Relaxed structures from a DFT study of N on B's site in BN (F-43m)

They can include metastable forms and reference structures, such as a clean host or a free molecule. Learned potentials proposed many of the starting structures, and made any amorphous part.

A periodic cell (B127N129, charge +2), relaxed in DD-r2SCAN (22.4% exact exchange):
256
Lattice="-7.1836 7.1836 7.1836 7.1836 -7.1836 7.1836 7.1836 7.1836 -7.1836" pbc="T T T"
B 7.139 5.368 -5.368
B 5.367 7.14 -5.368
N 4.482 4.482 -4.482
N 8.074 4.505 -4.505
N 6.28 6.28 -4.488
N 4.505 8.074 -4.505
B 3.582 3.582 -3.582
B 7.173 3.59 -3.589
B 5.374 5.374 -3.576
B 3.589 7.173 -3.589
N 4.481 2.687 -2.687
N 8.077 2.699 -2.699
N 2.686 4.482 -2.687
N 6.28 4.487 -2.692
N 4.487 6.281 -2.692
N 2.698 8.078 -2.699
B 3.591 1.789 -1.789
B 7.18 1.796 -1.796
B 10.759 1.809 -1.809
B 1.788 3.591 -1.789
B 5.383 3.586 -1.789
B 8.973 3.597 -1.8
B 3.586 5.383 -1.789
B 7.18 5.387 -1.792
B 1.796 7.181 -1.796
B 5.386 7.18 -1.792
B 3.597 8.973 -1.8
B 1.809 10.759 -1.809
N 0.862 0.863 -0.863
N 4.488 0.895 -0.895
N 8.081 0.899 -0.899
N 11.671 0.903 -0.903
N 2.678 2.678 -0.89
N 6.284 2.693 -0.896
N 9.875 2.696 -0.903
N 0.895 4.488 -0.895
N 4.484 4.485 -0.894
N 8.08 4.491 -0.899
N 2.692 6.284 -0.896
N 6.284 6.284 -0.897
N 0.899 8.081 -0.899
N 4.49 8.08 -0.899
N 2.696 9.875 -0.903
N 0.903 11.671 -0.903
N -0.001 0 0
B 3.605 0 0
B 7.183 0 0
B 10.761 0 0
B 1.815 1.816 0.044
B 5.391 1.797 0.003
B 8.975 1.797 -0.003
B -0.001 3.606 0
B 3.594 3.594 0.011
B 7.183 3.592 0
B 1.796 5.392 0.003
B 5.387 5.387 0.003
B -0.001 7.184 0
B 3.591 7.184 0
B 1.796 8.975 -0.003
B -0.001 10.762 0
N 0.862 -0.863 0.863
N 4.487 -0.895 0.895
N 8.081 -0.899 0.899
N 11.671 -0.903 0.903
N -0.863 0.863 0.863
N 2.695 0.903 0.903
N 6.286 0.899 0.899
N 9.879 0.895 0.895
N 0.903 2.696 0.903
N 4.491 2.696 0.903
N 8.083 2.693 0.897
N -0.896 4.488 0.895
N 2.696 4.492 0.903
N 6.287 4.491 0.9
N 0.899 6.286 0.899
N 4.49 6.287 0.9
N -0.9 8.081 0.899
N 2.692 8.083 0.897
N 0.895 9.879 0.895
N -0.904 11.671 0.903
B 3.591 -1.789 1.789
B 7.18 -1.796 1.797
B 10.759 -1.809 1.809
B 1.815 0.044 1.816
B 5.391 0.003 1.797
B 8.975 -0.003 1.797
B 0.043 1.816 1.816
B 3.607 1.809 1.809
B 7.186 1.796 1.797
B 10.775 1.789 1.789
B -1.79 3.591 1.789
B 1.809 3.608 1.809
B 5.394 3.597 1.801
B 8.984 3.586 1.79
B 0.003 5.392 1.797
B 3.597 5.394 1.801
B 7.186 5.387 1.792
B -1.797 7.181 1.797
B 1.796 7.186 1.797
B 5.386 7.187 1.792
B -0.004 8.975 1.797
B 3.586 8.984 1.79
B -1.81 10.759 1.809
B 1.788 10.776 1.789
N 4.481 -2.687 2.687
N 8.077 -2.699 2.699
N 2.678 -0.891 2.678
N 6.284 -0.896 2.693
N 9.875 -0.903 2.697
N 0.903 0.903 2.696
N 4.491 0.903 2.697
N 8.083 0.896 2.693
N -0.891 2.678 2.678
N 2.701 2.701 2.701
N 6.289 2.699 2.699
N 9.885 2.687 2.687
N -2.687 4.482 2.687
N 0.902 4.492 2.697
N 4.496 4.497 2.702
N 8.086 4.487 2.692
N -0.897 6.284 2.693
N 2.698 6.289 2.699
N 6.288 6.288 2.696
N -2.699 8.078 2.699
N 0.896 8.083 2.693
N 4.487 8.087 2.692
N -0.904 9.875 2.697
N 2.686 9.886 2.687
B 3.582 -3.582 3.583
B 7.173 -3.59 3.59
B 1.788 -1.789 3.591
B 5.383 -1.79 3.587
B 8.973 -1.801 3.597
B -0.001 0 3.606
B 3.594 0.01 3.594
B 7.183 0 3.592
B -1.79 1.789 3.591
B 1.809 1.809 3.608
B 5.394 1.8 3.597
B 8.984 1.79 3.587
B -3.583 3.582 3.583
B 0.01 3.594 3.594
B 3.601 3.601 3.601
B 7.194 3.59 3.59
B -1.79 5.383 3.587
B 1.8 5.394 3.597
B 5.394 5.395 3.592
B -3.59 7.173 3.59
B -0.001 7.184 3.592
B 3.589 7.194 3.59
B -1.801 8.973 3.597
B 1.789 8.984 3.586
N 4.482 -4.483 4.483
N 8.074 -4.505 4.505
N 2.686 -2.687 4.482
N 6.28 -2.692 4.487
N 0.895 -0.895 4.488
N 4.484 -0.894 4.485
N 8.08 -0.9 4.491
N -0.896 0.895 4.488
N 2.696 0.903 4.492
N 6.287 0.899 4.491
N -2.687 2.687 4.482
N 0.902 2.696 4.492
N 4.496 2.702 4.497
N 8.086 2.692 4.487
N -4.483 4.482 4.483
N -0.895 4.485 4.485
N 2.701 4.497 4.497
N 6.293 4.505 4.505
N -2.692 6.281 4.487
N 0.899 6.287 4.491
N 4.505 6.293 4.505
N -4.506 8.074 4.505
N -0.9 8.08 4.491
N 2.691 8.087 4.487
B 7.139 -5.368 5.368
B 5.374 -3.576 5.374
B 3.586 -1.79 5.383
B 7.18 -1.792 5.387
B 1.796 0.003 5.392
B 5.387 0.003 5.387
B 0.003 1.797 5.392
B 3.597 1.8 5.394
B 7.186 1.792 5.387
B -1.79 3.586 5.383
B 1.8 3.597 5.394
B 5.394 3.592 5.395
B -3.576 5.374 5.374
B 0.002 5.387 5.387
B 3.592 5.395 5.395
B 7.227 5.368 5.368
B -5.368 7.14 5.368
B -1.792 7.18 5.387
B 1.791 7.187 5.387
B 5.367 7.228 5.368
N 6.28 -4.488 6.28
N 4.487 -2.692 6.281
N 2.692 -0.896 6.284
N 6.284 -0.897 6.285
N 0.899 0.899 6.286
N 4.49 0.899 6.287
N -0.897 2.693 6.284
N 2.698 2.699 6.29
N 6.288 2.696 6.289
N -2.692 4.487 6.281
N 0.899 4.491 6.287
N 4.505 4.505 6.293
N -4.488 6.28 6.28
N -0.898 6.284 6.285
N 2.695 6.288 6.289
N 6.32 6.321 6.321
B 5.367 -5.368 7.14
B -5.368 5.368 7.14
B 3.589 -3.59 7.173
B 1.796 -1.796 7.181
B 5.386 -1.792 7.18
B -0.001 0 7.184
B 3.591 0 7.184
B -1.797 1.796 7.181
B 1.796 1.796 7.187
B 5.386 1.792 7.187
B -3.59 3.59 7.173
B -0.001 3.592 7.184
B 3.589 3.59 7.194
B -1.792 5.387 7.18
B 1.791 5.387 7.187
B 5.367 5.368 7.228
N 4.505 -4.505 8.074
N 2.698 -2.699 8.078
N 0.899 -0.899 8.081
N 4.49 -0.9 8.08
N -0.9 0.899 8.081
N 2.692 0.896 8.083
N -2.699 2.699 8.078
N 0.896 2.693 8.083
N 4.487 2.692 8.087
N -4.506 4.505 8.074
N -0.9 4.491 8.08
N 2.691 4.487 8.087
B 3.597 -1.801 8.973
B 1.796 -0.003 8.976
B -0.004 1.797 8.976
B 3.586 1.79 8.984
B -1.801 3.597 8.973
B 1.789 3.586 8.984
N 2.696 -0.903 9.875
N 0.895 0.895 9.879
N -0.904 2.696 9.875
N 2.686 2.687 9.886
B 1.809 -1.809 10.76
B -0.001 0 10.762
B -1.81 1.809 10.76
B 1.788 1.789 10.776
N 0.903 -0.903 11.672
N -0.904 0.903 11.672

A periodic cell (B127N129, charge +1, net moment 1 μB), relaxed in DD-r2SCAN (22.4% exact exchange):
256
Lattice="-7.1836 7.1836 7.1836 7.1836 -7.1836 7.1836 7.1836 7.1836 -7.1836" pbc="T T T"
B 5.36 7.206 -5.361
N 4.487 4.488 -4.487
N 6.282 6.294 -4.498
N 4.462 8.087 -4.463
B 3.586 3.588 -3.587
B 7.177 3.594 -3.595
B 5.381 5.387 -3.589
B 3.579 7.183 -3.579
N 4.485 2.69 -2.691
N 8.079 2.699 -2.7
N 2.688 4.482 -2.689
N 6.282 4.491 -2.696
N 4.486 6.283 -2.691
N 2.686 8.079 -2.687
B 7.182 1.797 -1.797
B 10.772 1.801 -1.796
B 1.788 3.587 -1.789
B 5.384 3.59 -1.794
B 8.975 3.595 -1.8
B 3.587 5.384 -1.792
B 7.18 5.388 -1.796
B 1.792 7.181 -1.792
B 5.386 7.182 -1.794
B 3.591 8.975 -1.794
B 1.807 10.758 -1.807
N 4.489 0.896 -0.897
N 8.081 0.899 -0.899
N 11.68 0.9 -0.889
N 2.676 2.674 -0.893
N 6.284 2.694 -0.899
N 9.874 2.697 -0.901
N 0.894 4.486 -0.895
N 4.484 4.483 -0.896
N 8.079 4.491 -0.901
N 2.691 6.283 -0.896
N 6.283 6.284 -0.898
N 0.895 8.08 -0.896
N 4.489 8.079 -0.897
N 2.696 9.872 -0.899
N 0.91 11.657 -0.911
B 7.184 0 0.001
B 10.773 0.003 0.003
B 1.797 1.793 0.032
B 5.39 1.796 0.001
B 8.977 1.797 -0.002
B -0.004 3.593 0.003
B 3.588 3.589 0.006
B 7.183 3.592 -0.002
B 1.794 5.387 0.002
B 5.385 5.386 0.001
B -0.001 7.182 0.001
B 3.591 7.182 0
B 1.796 8.974 -0.001
B 0.003 10.763 -0.004
N 4.489 -0.898 0.896
N 8.081 -0.899 0.9
N 11.68 -0.89 0.901
N 2.693 0.898 0.898
N 6.285 0.898 0.898
N 9.877 0.899 0.899
N 0.888 2.686 0.901
N 4.488 2.693 0.9
N 8.08 2.693 0.896
N -0.9 4.49 0.899
N 2.692 4.487 0.901
N 6.284 4.489 0.898
N 0.898 6.285 0.9
N 4.489 6.285 0.899
N -0.899 8.081 0.898
N 2.693 8.081 0.899
N 0.897 9.877 0.896
N -0.899 11.673 0.898
N -1.037 1.036 1.036
B 7.182 -1.798 1.798
B 10.772 -1.797 1.802
B 1.797 0.032 1.794
B 5.39 0.001 1.797
B 8.977 -0.002 1.797
B -0.024 1.822 1.823
B 3.598 1.803 1.803
B 7.184 1.794 1.795
B 10.761 1.803 1.804
B -1.804 3.605 1.804
B 1.796 3.594 1.802
B 5.39 3.593 1.797
B 8.977 3.591 1.792
B 0.001 5.389 1.797
B 3.593 5.389 1.799
B 7.184 5.387 1.791
B -1.795 7.182 1.795
B 1.797 7.184 1.798
B 5.386 7.184 1.793
B -0.002 8.976 1.797
B 3.589 8.98 1.793
B -1.804 10.768 1.803
B 1.793 10.774 1.79
B -0.033 12.569 1.794
N 4.485 -2.691 2.69
N 8.079 -2.7 2.699
N 2.676 -0.894 2.675
N 6.284 -0.899 2.694
N 9.874 -0.901 2.697
N 0.888 0.9 2.686
N 4.488 0.899 2.694
N 8.08 0.895 2.694
N -0.905 2.72 2.721
N 2.695 2.696 2.696
N 6.286 2.693 2.693
N 9.87 2.696 2.696
N -2.697 4.496 2.696
N 0.9 4.492 2.697
N 4.493 4.493 2.698
N 8.082 4.487 2.689
N -0.897 6.286 2.694
N 2.699 6.287 2.699
N 6.287 6.286 2.694
N -2.694 8.08 2.693
N 0.898 8.082 2.694
N 4.489 8.083 2.695
N -0.901 9.878 2.694
N 2.69 9.881 2.69
N 0.893 11.69 2.675
B 3.586 -3.588 3.588
B 7.177 -3.595 3.595
B 1.788 -1.789 3.588
B 5.384 -1.795 3.59
B 8.975 -1.8 3.595
B -0.004 0.003 3.593
B 3.588 0.006 3.589
B 7.183 -0.002 3.592
B -1.804 1.803 3.605
B 1.796 1.802 3.595
B 5.39 1.797 3.594
B 8.977 1.791 3.592
B -3.591 3.589 3.59
B -0.001 3.604 3.604
B 3.595 3.596 3.597
B 7.188 3.584 3.584
B -1.792 5.389 3.592
B 1.799 5.391 3.596
B 5.393 5.389 3.591
B -3.585 7.178 3.584
B 0.001 7.183 3.592
B 3.594 7.19 3.595
B -1.798 8.977 3.594
B 1.794 8.982 3.59
N 4.487 -4.488 4.488
N 2.688 -2.689 4.482
N 6.282 -2.697 4.491
N 0.894 -0.895 4.487
N 4.484 -0.896 4.484
N 8.079 -0.901 4.492
N -0.9 0.899 4.49
N 2.692 0.901 4.487
N 6.284 0.897 4.49
N -2.697 2.696 4.496
N 0.9 2.697 4.492
N 4.493 2.698 4.493
N 8.082 2.688 4.487
N -4.485 4.484 4.484
N -0.896 4.496 4.497
N 2.701 4.495 4.495
N 6.292 4.487 4.487
N -2.689 6.285 4.487
N 0.9 6.288 4.492
N 4.508 6.29 4.507
N -4.488 8.074 4.487
N -0.898 8.082 4.49
N 2.695 8.084 4.491
B 5.381 -3.589 5.387
B 3.587 -1.793 5.384
B 7.181 -1.796 5.389
B 1.794 0.002 5.388
B 5.385 0 5.386
B 0.001 1.797 5.389
B 3.593 1.798 5.389
B 7.184 1.791 5.387
B -1.792 3.591 5.39
B 1.799 3.595 5.391
B 5.393 3.59 5.39
B -3.575 5.376 5.376
B 0.002 5.391 5.391
B 3.595 5.394 5.395
B 7.22 5.35 5.351
B -5.352 7.146 5.351
B -1.792 7.182 5.387
B 1.795 7.186 5.389
B 5.389 7.215 5.386
B -3.592 8.973 5.39
N 6.282 -4.498 6.294
N 4.486 -2.692 6.283
N 2.691 -0.896 6.283
N 6.283 -0.899 6.285
N 0.898 0.899 6.285
N 4.489 0.899 6.285
N -0.897 2.693 6.286
N 2.699 2.699 6.288
N 6.287 2.693 6.286
N -2.689 4.487 6.285
N 0.9 4.491 6.288
N 4.508 4.506 6.29
N -4.474 6.272 6.272
N -0.897 6.287 6.288
N 2.696 6.288 6.289
N 6.365 6.278 6.278
N -6.279 8.001 6.278
B -5.352 5.35 7.147
N -7.058 7.057 7.058
B 5.36 -5.361 7.207
B 3.579 -3.58 7.184
B 1.792 -1.793 7.181
B 5.386 -1.795 7.182
B -0.001 0 7.182
B 3.591 0 7.182
B -1.795 1.794 7.182
B 1.797 1.797 7.184
B 5.386 1.793 7.185
B -3.585 3.584 7.178
B 0.001 3.592 7.184
B 3.594 3.594 7.19
B -1.792 5.387 7.183
B 1.795 5.388 7.186
B 5.389 5.385 7.216
B -3.581 7.179 7.18
N -6.279 6.278 8.001
N 4.462 -4.464 8.088
N 2.686 -2.687 8.079
N 0.895 -0.896 8.08
N 4.489 -0.898 8.08
N -0.899 0.898 8.082
N 2.693 0.898 8.081
N -2.694 2.693 8.081
N 0.898 2.694 8.083
N 4.489 2.694 8.084
N -4.488 4.487 8.075
N -0.898 4.489 8.082
N 2.695 4.491 8.085
B 3.591 -1.794 8.975
B 1.796 -0.001 8.975
B -0.002 1.796 8.977
B 3.589 1.793 8.981
B -1.798 3.593 8.977
B 1.794 3.59 8.982
B -3.592 5.389 8.974
N 2.696 -0.899 9.872
N 0.897 0.896 9.877
N -0.901 2.693 9.878
N 2.69 2.69 9.882
B 1.807 -1.808 10.758
B 0.003 -0.004 10.764
B -1.804 1.803 10.768
B 1.793 1.79 10.775
N 0.91 -0.912 11.657
N -0.899 0.898 11.674
N 0.893 2.674 11.69
B -0.033 1.793 12.569

A periodic cell (B127N129), relaxed in DD-r2SCAN (22.4% exact exchange):
256
Lattice="-7.1836 7.1836 7.1836 7.1836 -7.1836 7.1836 7.1836 7.1836 -7.1836" pbc="T T T"
B 7.154 5.401 -5.397
B 5.383 7.247 -5.383
N 4.489 4.491 -4.49
N 6.283 6.297 -4.495
N 4.45 8.091 -4.451
B 3.59 3.593 -3.591
B 7.18 3.598 -3.597
B 5.386 5.396 -3.596
B 3.58 7.191 -3.58
N 4.488 2.693 -2.693
N 8.08 2.698 -2.699
N 2.69 4.484 -2.691
N 6.284 4.492 -2.697
N 4.486 6.284 -2.691
N 2.682 8.08 -2.682
B 7.184 1.797 -1.798
B 10.779 1.797 -1.787
B 1.789 3.586 -1.79
B 5.386 3.592 -1.797
B 8.978 3.593 -1.797
B 3.589 5.386 -1.795
B 7.182 5.389 -1.798
B 1.791 7.182 -1.792
B 5.386 7.183 -1.798
B 3.59 8.977 -1.793
B 1.803 10.76 -1.804
N 4.49 0.897 -0.898
N 8.081 0.899 -0.899
N 11.678 0.899 -0.886
N 2.676 2.674 -0.896
N 6.284 2.694 -0.899
N 9.874 2.697 -0.899
N 0.896 4.488 -0.896
N 4.484 4.484 -0.897
N 8.079 4.491 -0.9
N 2.692 6.283 -0.896
N 6.284 6.284 -0.898
N 0.894 8.08 -0.895
N 4.49 8.079 -0.896
N 2.696 9.871 -0.897
N 0.91 11.65 -0.911
B 7.184 0 0.001
B 10.781 0.004 0.005
B 1.781 1.787 0.029
B 5.388 1.796 0
B 8.981 1.796 0
B -0.005 3.585 0.005
B 3.585 3.586 0.003
B 7.183 3.591 -0.002
B 1.794 5.385 0.001
B 5.385 5.386 -0.001
B -0.001 7.182 0.001
B 3.591 7.181 0
B 1.796 8.975 0
B 0.004 10.767 -0.005
N 4.49 -0.899 0.898
N 8.081 -0.899 0.899
N 11.678 -0.887 0.9
N 2.689 0.896 0.897
N 6.285 0.897 0.897
N 9.875 0.9 0.9
N 0.885 2.688 0.9
N 4.486 2.692 0.898
N 8.079 2.693 0.896
N -0.901 4.491 0.9
N 2.69 4.486 0.899
N 6.283 4.488 0.897
N 0.898 6.285 0.899
N 4.489 6.284 0.899
N -0.898 8.082 0.897
N 2.694 8.08 0.9
N 0.898 9.876 0.898
N -0.897 11.677 0.897
N -1.033 1.031 1.032
B 7.184 -1.798 1.798
B 10.779 -1.787 1.797
B 1.781 0.028 1.787
B 5.388 -0.001 1.796
B 8.981 0 1.796
B -0.065 1.8 1.8
B 3.59 1.799 1.799
B 7.184 1.793 1.793
B 10.766 1.807 1.808
B -1.808 3.6 1.807
B 1.786 3.588 1.797
B 5.387 3.591 1.795
B 8.976 3.593 1.793
B -0.001 5.385 1.797
B 3.59 5.386 1.797
B 7.182 5.386 1.792
B -1.794 7.182 1.793
B 1.797 7.182 1.798
B 5.387 7.183 1.795
B 0 8.978 1.796
B 3.592 8.978 1.796
B -1.8 10.776 1.799
B 1.797 10.774 1.792
N 4.488 -2.694 2.693
N 8.08 -2.7 2.699
N 2.676 -0.897 2.674
N 6.284 -0.9 2.694
N 9.874 -0.899 2.697
N 0.885 0.899 2.688
N 4.486 0.897 2.692
N 8.079 0.896 2.693
N -0.908 2.732 2.733
N 2.691 2.694 2.694
N 6.284 2.689 2.689
N 9.866 2.699 2.7
N -2.7 4.5 2.7
N 0.898 4.492 2.697
N 4.49 4.49 2.695
N 8.079 4.486 2.688
N -0.897 6.287 2.693
N 2.699 6.286 2.699
N 6.285 6.285 2.693
N -2.69 8.082 2.689
N 0.899 8.082 2.694
N 4.491 8.081 2.697
N -0.899 9.88 2.692
N 2.692 9.878 2.693
N 0.896 11.69 2.674
B 3.59 -3.591 3.593
B 7.18 -3.598 3.598
B 1.789 -1.79 3.587
B 5.386 -1.798 3.592
B 8.978 -1.798 3.594
B -0.005 0.004 3.586
B 3.585 0.003 3.587
B 7.183 -0.002 3.592
B -1.808 1.807 3.6
B 1.786 1.797 3.588
B 5.387 1.794 3.591
B 8.976 1.793 3.593
B -3.593 3.592 3.593
B -0.008 3.603 3.603
B 3.59 3.593 3.593
B 7.185 3.58 3.581
B -1.794 5.39 3.593
B 1.797 5.388 3.594
B 5.391 5.386 3.59
B -3.581 7.181 3.581
B 0.001 7.183 3.592
B 3.596 7.186 3.598
B -1.796 8.979 3.591
B 1.796 8.98 3.592
N 4.489 -4.49 4.492
N 2.69 -2.691 4.484
N 6.284 -2.697 4.492
N 0.896 -0.897 4.488
N 4.484 -0.898 4.484
N 8.079 -0.9 4.491
N -0.901 0.9 4.491
N 2.69 0.899 4.487
N 6.283 0.896 4.489
N -2.7 2.699 4.501
N 0.898 2.697 4.493
N 4.49 2.695 4.491
N 8.08 2.687 4.487
N -4.487 4.486 4.487
N -0.897 4.501 4.501
N 2.699 4.493 4.493
N 6.29 4.475 4.475
N -2.688 6.287 4.487
N 0.899 6.287 4.491
N 4.509 6.287 4.507
N -4.476 8.076 4.475
N -0.898 8.083 4.489
N 2.696 8.082 4.492
B 7.208 5.345 5.345
B -5.346 7.159 5.345
B 7.154 -5.397 5.402
B 5.386 -3.596 5.397
B 3.589 -1.796 5.386
B 7.182 -1.798 5.389
B 1.794 0 5.386
B 5.385 -0.001 5.386
B -0.001 1.796 5.386
B 3.59 1.796 5.387
B 7.183 1.792 5.387
B -1.794 3.593 5.39
B 1.797 3.593 5.389
B 5.391 3.59 5.386
B -3.577 5.379 5.38
B 0 5.391 5.392
B 3.596 5.393 5.394
B -1.793 7.184 5.387
B 1.797 7.184 5.389
B 5.396 7.212 5.402
B -3.591 8.975 5.386
N 6.283 -4.496 6.298
N 4.486 -2.691 6.285
N 2.692 -0.896 6.284
N 6.284 -0.899 6.285
N 0.898 0.899 6.285
N 4.489 0.898 6.284
N -0.897 2.693 6.287
N 2.699 2.698 6.286
N 6.285 2.693 6.285
N -2.688 4.486 6.287
N 0.899 4.491 6.288
N 4.509 4.506 6.287
N -4.468 6.272 6.273
N -0.897 6.288 6.289
N 2.695 6.287 6.287
N 6.366 6.261 6.261
N -6.262 8 6.262
N -6.918 6.916 6.917
B 5.383 -5.384 7.248
B 3.58 -3.581 7.191
B 1.791 -1.793 7.183
B 5.386 -1.798 7.184
B -0.001 0 7.182
B 3.591 -0.001 7.182
B -1.794 1.793 7.183
B 1.797 1.797 7.183
B 5.387 1.794 7.183
B -3.581 3.58 7.181
B 0.001 3.591 7.183
B 3.596 3.598 7.187
B -5.346 5.345 7.159
B -1.793 5.386 7.184
B 1.797 5.389 7.184
B 5.396 5.401 7.212
B -3.585 7.178 7.179
N -6.262 6.261 8
N 4.45 -4.452 8.091
N 2.682 -2.683 8.08
N 0.894 -0.895 8.08
N 4.49 -0.897 8.08
N -0.898 0.897 8.082
N 2.694 0.899 8.08
N -2.69 2.689 8.083
N 0.899 2.694 8.082
N 4.491 2.696 8.081
N -4.476 4.475 8.076
N -0.898 4.488 8.083
N 2.696 4.492 8.083
B 3.59 -1.794 8.977
B 1.796 0 8.976
B 0 1.796 8.979
B 3.592 1.796 8.978
B -1.796 3.591 8.98
B 1.796 3.592 8.98
B -3.591 5.386 8.975
N 2.696 -0.897 9.871
N 0.897 0.897 9.877
N -0.899 2.692 9.88
N 2.692 2.693 9.879
B 1.803 -1.804 10.76
B 0.004 -0.005 10.768
B -1.8 1.799 10.776
B 1.797 1.791 10.774
N 0.91 -0.911 11.651
N -0.897 0.896 11.678
N 0.895 2.674 11.69
